Relaxed structures: Imma Zn2SnO4(100) [spinel (110)] on P21/m HfSe3(10-1)

2 cells of Zn2SnO4(100) on 3 of HfSe3(10-1), with [01-1] along [111]; the film is strained by +4.9% and +1.4% in the plane and −2.7% along its normal. The learned potential PET-MAD placed the film on the substrate, for up to three pairs of terminations. DFT then relaxed up to 6 Å on each side of the interface, with the rest of the substrate held and the rest of the film rigid, and the same atoms of each slab alone.

The strained slab of Imma Zn2SnO4(100) [spinel (110)] alone (128 O, 32 Sn and 64 Zn atoms), relaxed in r2SCAN+rVV10:
224
Lattice="3.723 10.2875 0 -11.1691 0 0 0 0 38.4" pbc="T T F"
O -2.079 7.752 7.345
O -3.387 0.382 7.394
O -9.227 2.534 7.373
O -7.06 5.636 7.354
Sn -8.179 4.058 7.888
Sn -0.97 9.23 7.876
Zn -1.756 0.3 8.161
Zn -5.464 4.939 8.166
O -6.496 3.317 8.683
Zn -9.516 1.562 8.919
O -5.615 0.279 9.013
O -0.116 0.386 9.011
O -3.872 5.442 9.033
Zn -1.655 6.833 8.994
O -2.137 2.695 9.118
O -9.148 5.273 9.102
Zn -7.641 6.653 9.073
O -5.856 7.91 9.115
O 0.066 8.026 9.053
Zn -4.103 1.513 9.171
O -8.744 0.334 10.282
O -1.233 5.422 10.294
O -2.686 0.421 10.421
O 0.73 2.709 10.418
Sn -2.877 4.169 10.354
Zn 0.698 4.748 10.389
Sn -4.711 6.819 10.429
O -2.961 7.868 10.418
O 2.909 8.043 10.421
Sn -6.617 9.283 10.391
Zn -3.069 9.882 10.389
Sn -1.028 1.675 10.534
O -4.481 2.887 10.542
O -6.415 5.632 10.516
Zn 1.038 8.708 10.537
Zn -6.331 3.634 10.606
O -0.061 0.315 11.8
O -3.756 5.476 11.79
O -5.661 8.084 11.842
Zn -9.404 1.589 11.884
O -1.958 2.936 11.866
Zn -1.985 6.732 11.901
Zn -7.506 6.761 11.907
O -5.68 0.341 11.982
Zn -3.769 1.631 11.956
O -7.562 2.879 11.96
O 1.773 5.484 11.991
O -0.127 8.017 12.008
O 1.054 2.925 13.349
Sn -8.472 4.188 13.349
O -2.669 8.069 13.349
Sn -1.026 9.332 13.349
O -3.106 0.308 13.35
O -8.361 0.511 13.352
Sn -6.61 1.616 13.351
O -4.861 2.723 13.351
Zn -0.851 3.641 13.351
Zn -4.926 4.736 13.351
O -6.829 5.452 13.35
O -0.914 5.655 13.352
Sn 0.836 6.76 13.351
O 2.586 7.867 13.351
Zn -4.574 8.785 13.351
Zn 2.52 9.88 13.351
O -5.673 0.333 14.733
O -7.548 2.898 14.732
O 1.773 5.477 14.733
O -0.102 8.042 14.732
Zn -9.402 1.619 14.806
Zn -3.818 1.615 14.806
Zn -7.541 6.759 14.806
Zn -1.956 6.763 14.806
O -0.089 0.335 14.878
O -1.964 2.896 14.878
O -3.812 5.478 14.878
O -5.687 8.04 14.878
O -8.69 0.308 16.261
O -2.776 0.511 16.262
Sn -1.025 1.616 16.262
O 0.724 2.723 16.262
O -4.53 2.925 16.26
Zn -6.435 3.641 16.262
Sn -2.887 4.188 16.259
Zn 0.659 4.736 16.261
O -1.244 5.452 16.261
O -6.499 5.655 16.262
Sn -4.748 6.76 16.262
O -2.999 7.867 16.262
O 2.916 8.069 16.26
Zn 1.011 8.785 16.262
Sn -6.611 9.332 16.259
Zn -3.064 9.88 16.261
O -0.088 0.333 17.644
O -1.963 2.898 17.643
O -3.811 5.477 17.644
O -5.686 8.042 17.643
Zn -9.403 1.615 17.716
Zn -3.818 1.619 17.717
Zn -7.541 6.763 17.717
Zn -1.957 6.759 17.716
O -5.673 0.335 17.789
O -7.549 2.896 17.789
O 1.773 5.478 17.789
O -0.103 8.04 17.789
O -3.106 0.308 19.172
O -8.361 0.511 19.173
Sn -6.61 1.616 19.172
O -4.861 2.723 19.172
O 1.054 2.925 19.17
Zn -0.851 3.641 19.173
Sn -8.472 4.188 19.17
Zn -4.926 4.736 19.172
O -6.829 5.452 19.172
O -0.914 5.655 19.173
Sn 0.836 6.76 19.172
O 2.586 7.867 19.172
O -2.669 8.069 19.17
Zn -4.574 8.785 19.173
Sn -1.026 9.332 19.17
Zn 2.52 9.88 19.172
O -5.673 0.333 20.555
Zn -9.402 1.619 20.628
Zn -3.818 1.615 20.627
O -7.548 2.898 20.554
O 1.773 5.477 20.555
Zn -7.541 6.759 20.627
Zn -1.956 6.763 20.628
O -0.102 8.042 20.554
O -0.089 0.335 20.699
O -1.964 2.896 20.699
O -3.812 5.478 20.699
O -5.687 8.04 20.699
O -8.69 0.308 22.082
O -2.776 0.511 22.084
Sn -1.025 1.616 22.083
O 0.724 2.723 22.083
O -4.53 2.925 22.081
Zn -6.435 3.641 22.083
Sn -2.887 4.188 22.081
Zn 0.659 4.736 22.083
O -1.244 5.452 22.082
O -6.499 5.655 22.084
Sn -4.748 6.76 22.083
O -2.999 7.867 22.083
O 2.916 8.069 22.081
Zn 1.011 8.785 22.083
Sn -6.611 9.332 22.081
Zn -3.064 9.88 22.083
O -0.088 0.333 23.465
Zn -9.403 1.615 23.538
Zn -3.818 1.619 23.538
O -1.963 2.898 23.465
O -3.811 5.477 23.465
Zn -7.541 6.763 23.538
Zn -1.957 6.759 23.538
O -5.686 8.042 23.465
O -5.673 0.335 23.61
O -7.549 2.896 23.61
O 1.773 5.478 23.61
O -0.103 8.04 23.61
O -3.106 0.308 24.993
O -8.361 0.511 24.994
Sn -6.61 1.616 24.993
O -4.861 2.723 24.993
O 1.054 2.925 24.992
Zn -0.851 3.641 24.994
Sn -8.472 4.188 24.991
Zn -4.926 4.736 24.993
O -6.829 5.452 24.993
O -0.914 5.655 24.994
Sn 0.836 6.76 24.993
O 2.586 7.867 24.993
O -2.669 8.069 24.992
Zn -4.574 8.785 24.994
Sn -1.026 9.332 24.991
Zn 2.52 9.88 24.993
O -5.638 0.351 26.334
O 1.808 5.495 26.334
Zn -9.451 1.569 26.401
Zn -3.788 1.625 26.445
O -7.553 2.9 26.362
Zn -2.004 6.713 26.401
Zn -7.511 6.769 26.445
O -0.107 8.043 26.362
O -0.136 0.341 26.52
O -3.859 5.485 26.52
O -1.962 2.845 26.572
O -5.685 7.989 26.572
Zn 0.661 4.706 27.78
Zn -3.062 9.85 27.78
O -8.668 0.237 27.86
O 0.733 2.734 27.877
O -4.541 2.89 27.917
Sn -2.949 4.176 27.877
O -1.222 5.381 27.86
O -2.99 7.878 27.877
O 2.905 8.034 27.917
Sn -6.672 9.319 27.877
Sn -0.991 1.603 28.022
Zn -6.449 3.622 27.952
Sn -4.714 6.747 28.022
Zn 0.997 8.766 27.952
O -2.752 0.506 28.078
O -6.475 5.65 28.078
Zn -9.202 1.792 29.148
Zn -1.756 6.936 29.148
O -5.754 0.162 29.264
O -10.964 0.461 29.257
Zn -4.027 1.331 29.342
O -1.969 2.94 29.344
O 1.692 5.306 29.264
O -3.518 5.605 29.257
Zn -7.75 6.474 29.342
O -5.692 8.084 29.344
O -7.531 2.797 29.357
O -0.085 7.941 29.357
Zn -1.36 4.321 30.348
Zn -5.083 9.465 30.348
Sn -6.538 1.501 30.49
Sn 0.908 6.645 30.49
O -4.76 2.069 30.984
O -8.483 7.212 30.984
O -8.31 0.744 31.053
O -0.864 5.888 31.053
